Relaxed structures from a DFT study of the reaction AsH3(g) → AsH2* + H* (dissociative adsorption) at the two atoms of one dimer (bare Si and bare Si) on clean Si(001)-2×1, with one Sb atom just under the site

They can include metastable forms and reference structures, such as a clean host or a free molecule. Learned potentials proposed many of the starting structures, and made any amorphous part.

A slab (AsH35SbSi111, net moment 1 μB), relaxed in r2SCAN+rVV10 with the first 64 atoms held:
148
Lattice="15.3748 0 0 0 15.3748 0 0 0 25" pbc="T T F"
H 1.922 0.789 6
H 5.766 0.789 6
H 9.609 0.789 6
H 13.453 0.789 6
H 1.922 3.055 6
H 5.766 3.055 6
H 9.609 3.055 6
H 13.453 3.055 6
H 1.922 4.633 6
H 5.766 4.633 6
H 9.609 4.633 6
H 13.453 4.633 6
H 1.922 6.899 6
H 5.766 6.899 6
H 9.609 6.899 6
H 13.453 6.899 6
H 1.922 8.476 6
H 5.766 8.476 6
H 9.609 8.476 6
H 13.453 8.476 6
H 1.922 10.742 6
H 5.766 10.742 6
H 9.609 10.742 6
H 13.453 10.742 6
H 1.922 12.32 6
H 5.766 12.32 6
H 9.609 12.32 6
H 13.453 12.32 6
H 1.922 14.586 6
H 5.766 14.586 6
H 9.609 14.586 6
H 13.453 14.586 6
Si 1.922 1.922 6.968
Si 5.766 1.922 6.968
Si 9.609 1.922 6.968
Si 13.453 1.922 6.968
Si 1.922 5.766 6.968
Si 5.766 5.766 6.968
Si 9.609 5.766 6.968
Si 13.453 5.766 6.968
Si 1.922 9.609 6.968
Si 5.766 9.609 6.968
Si 9.609 9.609 6.968
Si 13.453 9.609 6.968
Si 1.922 13.453 6.968
Si 5.766 13.453 6.968
Si 9.609 13.453 6.968
Si 13.453 13.453 6.968
Si 0 1.922 8.327
Si 3.844 1.922 8.327
Si 7.687 1.922 8.327
Si 11.531 1.922 8.327
Si 0 5.766 8.327
Si 3.844 5.766 8.327
Si 7.687 5.766 8.327
Si 11.531 5.766 8.327
Si 0 9.609 8.327
Si 3.844 9.609 8.327
Si 7.687 9.609 8.327
Si 11.531 9.609 8.327
Si 0 13.453 8.327
Si 3.844 13.453 8.327
Si 7.687 13.453 8.327
Si 11.531 13.453 8.327
Si 3.871 0.002 9.695
Si 7.637 0.002 9.693
Si 15.315 0 9.679
Si 3.891 3.838 9.675
Si 7.671 3.844 9.688
Si 11.584 3.843 9.689
Si 15.345 3.842 9.683
Si 3.848 7.692 9.679
Si 7.636 7.684 9.683
Si 11.561 7.688 9.677
Si 15.309 7.689 9.679
Si 3.907 11.533 9.681
Si 7.674 11.531 9.686
Si 11.591 11.529 9.684
Si 15.359 11.532 9.683
Si 11.547 15.373 9.686
Si 1.894 0.002 10.941
Si 1.938 3.839 10.936
Si 1.884 7.693 10.943
Si 9.598 7.686 10.936
Si 1.953 11.535 10.939
Si 9.589 0.007 10.962
Si 9.629 3.822 10.962
Si 9.636 11.521 10.951
Si 13.43 0 11.133
Si 5.777 3.807 11.124
Si 13.473 3.844 11.147
Si 5.733 7.715 11.121
Si 13.431 7.686 11.143
Si 5.794 11.544 11.138
Si 13.483 11.534 11.136
Si 5.753 0.011 11.161
Si 9.727 5.765 12.233
Si 1.923 1.923 12.271
Si 9.612 1.913 12.311
Si 1.881 5.763 12.255
Si 1.922 9.615 12.27
Si 9.659 9.595 12.263
Si 9.623 13.445 12.274
Si 1.927 13.455 12.268
Si 13.447 1.914 12.544
Si 5.596 5.76 12.454
Si 5.752 9.624 12.547
Si 13.455 9.616 12.541
Si 13.457 13.456 12.541
Si 5.792 1.926 12.599
Si 13.432 5.766 12.555
Si 5.776 13.457 12.563
Si 0.098 1.813 13.796
Si 7.841 1.838 13.842
Si 3.736 2.038 13.811
Si 11.446 2.051 13.828
Si 3.664 5.652 13.806
Si 11.422 5.687 13.83
Si 0.082 5.869 13.8
Si 0.101 9.509 13.801
Si 7.81 9.618 13.75
Si 3.732 9.733 13.814
Si 11.434 9.674 13.792
Si 3.739 13.355 13.806
Si 11.438 13.362 13.802
Si 0.106 13.561 13.797
Si 7.808 13.576 13.817
Sb 7.762 5.721 13.893
Si 2.842 0.008 14.536
Si 10.564 0.02 14.54
Si 0.974 3.841 14.538
Si 2.829 7.705 14.53
Si 0.989 11.536 14.539
Si 8.759 11.593 14.532
Si 10.946 7.702 14.987
Si 8.682 3.643 15.11
Si 8.557 7.856 15.106
Si 10.969 11.522 15.237
Si 0.619 0.001 15.257
Si 3.196 3.841 15.282
Si 11.064 3.855 15.332
Si 0.613 7.689 15.252
Si 3.213 11.546 15.273
Si 8.346 15.371 15.252
H 7.989 7.835 16.482
As 11.95 7.686 17.148
H 11.079 8.831 17.635
H 10.98 6.64 17.669

A slab (AsH35SbSi111, net moment 1 μB), relaxed in r2SCAN+rVV10 with the first 64 atoms held:
148
Lattice="15.3748 0 0 0 15.3748 0 0 0 25" pbc="T T F"
H 1.922 0.789 6
H 5.766 0.789 6
H 9.609 0.789 6
H 13.453 0.789 6
H 1.922 3.055 6
H 5.766 3.055 6
H 9.609 3.055 6
H 13.453 3.055 6
H 1.922 4.633 6
H 5.766 4.633 6
H 9.609 4.633 6
H 13.453 4.633 6
H 1.922 6.899 6
H 5.766 6.899 6
H 9.609 6.899 6
H 13.453 6.899 6
H 1.922 8.476 6
H 5.766 8.476 6
H 9.609 8.476 6
H 13.453 8.476 6
H 1.922 10.742 6
H 5.766 10.742 6
H 9.609 10.742 6
H 13.453 10.742 6
H 1.922 12.32 6
H 5.766 12.32 6
H 9.609 12.32 6
H 13.453 12.32 6
H 1.922 14.586 6
H 5.766 14.586 6
H 9.609 14.586 6
H 13.453 14.586 6
Si 1.922 1.922 6.968
Si 5.766 1.922 6.968
Si 9.609 1.922 6.968
Si 13.453 1.922 6.968
Si 1.922 5.766 6.968
Si 5.766 5.766 6.968
Si 9.609 5.766 6.968
Si 13.453 5.766 6.968
Si 1.922 9.609 6.968
Si 5.766 9.609 6.968
Si 9.609 9.609 6.968
Si 13.453 9.609 6.968
Si 1.922 13.453 6.968
Si 5.766 13.453 6.968
Si 9.609 13.453 6.968
Si 13.453 13.453 6.968
Si 0 1.922 8.327
Si 3.844 1.922 8.327
Si 7.687 1.922 8.327
Si 11.531 1.922 8.327
Si 0 5.766 8.327
Si 3.844 5.766 8.327
Si 7.687 5.766 8.327
Si 11.531 5.766 8.327
Si 0 9.609 8.327
Si 3.844 9.609 8.327
Si 7.687 9.609 8.327
Si 11.531 9.609 8.327
Si 0 13.453 8.327
Si 3.844 13.453 8.327
Si 7.687 13.453 8.327
Si 11.531 13.453 8.327
Si 3.869 0.002 9.694
Si 7.635 0.002 9.692
Si 11.546 -0.001 9.688
Si 15.315 0 9.681
Si 3.89 3.838 9.674
Si 7.672 3.845 9.688
Si 11.586 3.843 9.689
Si 15.344 3.842 9.684
Si 3.848 7.691 9.677
Si 7.637 7.684 9.683
Si 11.563 7.689 9.676
Si 15.308 7.689 9.679
Si 3.906 11.532 9.68
Si 7.675 11.53 9.686
Si 11.592 11.53 9.684
Si 15.358 11.532 9.684
Si 1.894 0.003 10.943
Si 1.938 3.839 10.936
Si 1.885 7.693 10.942
Si 9.6 7.688 10.935
Si 1.954 11.534 10.938
Si 9.587 0.007 10.961
Si 9.631 3.822 10.962
Si 9.638 11.523 10.951
Si 13.429 0 11.136
Si 5.776 3.808 11.121
Si 5.733 7.714 11.118
Si 13.431 7.686 11.146
Si 5.794 11.543 11.135
Si 13.482 11.534 11.139
Si 5.751 0.012 11.158
Si 13.473 3.843 11.15
Si 9.736 5.766 12.23
Si 1.923 1.924 12.273
Si 9.611 1.913 12.311
Si 1.883 5.763 12.254
Si 1.924 9.615 12.269
Si 9.663 9.596 12.261
Si 9.62 13.447 12.275
Si 1.927 13.454 12.268
Si 13.446 1.912 12.549
Si 5.594 5.761 12.45
Si 5.751 9.622 12.544
Si 13.454 9.617 12.545
Si 13.455 13.456 12.547
Si 5.789 1.928 12.594
Si 13.431 5.766 12.558
Si 5.774 13.456 12.556
Si 7.812 9.611 13.74
Si 0.099 1.811 13.8
Si 7.835 1.84 13.838
Si 3.738 2.04 13.81
Si 11.442 2.047 13.831
Si 3.664 5.651 13.808
Si 11.423 5.687 13.84
Si 0.084 5.868 13.799
Si 0.105 9.509 13.798
Si 3.734 9.73 13.814
Si 11.432 9.679 13.8
Si 3.742 13.352 13.804
Si 11.432 13.366 13.806
Si 0.108 13.559 13.8
Si 7.8 13.575 13.812
Sb 7.764 5.727 13.877
Si 2.857 0.007 14.538
Si 10.547 0.02 14.542
Si 0.972 3.84 14.542
Si 2.833 7.705 14.536
Si 0.994 11.534 14.54
Si 8.745 11.591 14.53
Si 10.928 7.704 14.982
Si 8.679 3.649 15.099
Si 8.532 7.857 15.123
Si 10.953 11.527 15.238
Si 0.633 -0.001 15.256
Si 3.196 3.84 15.284
Si 11.061 3.852 15.335
Si 0.613 7.689 15.252
Si 3.22 11.544 15.273
Si 8.326 15.372 15.251
H 11.434 7.706 16.387
As 7.442 7.863 17.233
H 8.338 8.988 17.728
H 8.377 6.803 17.789
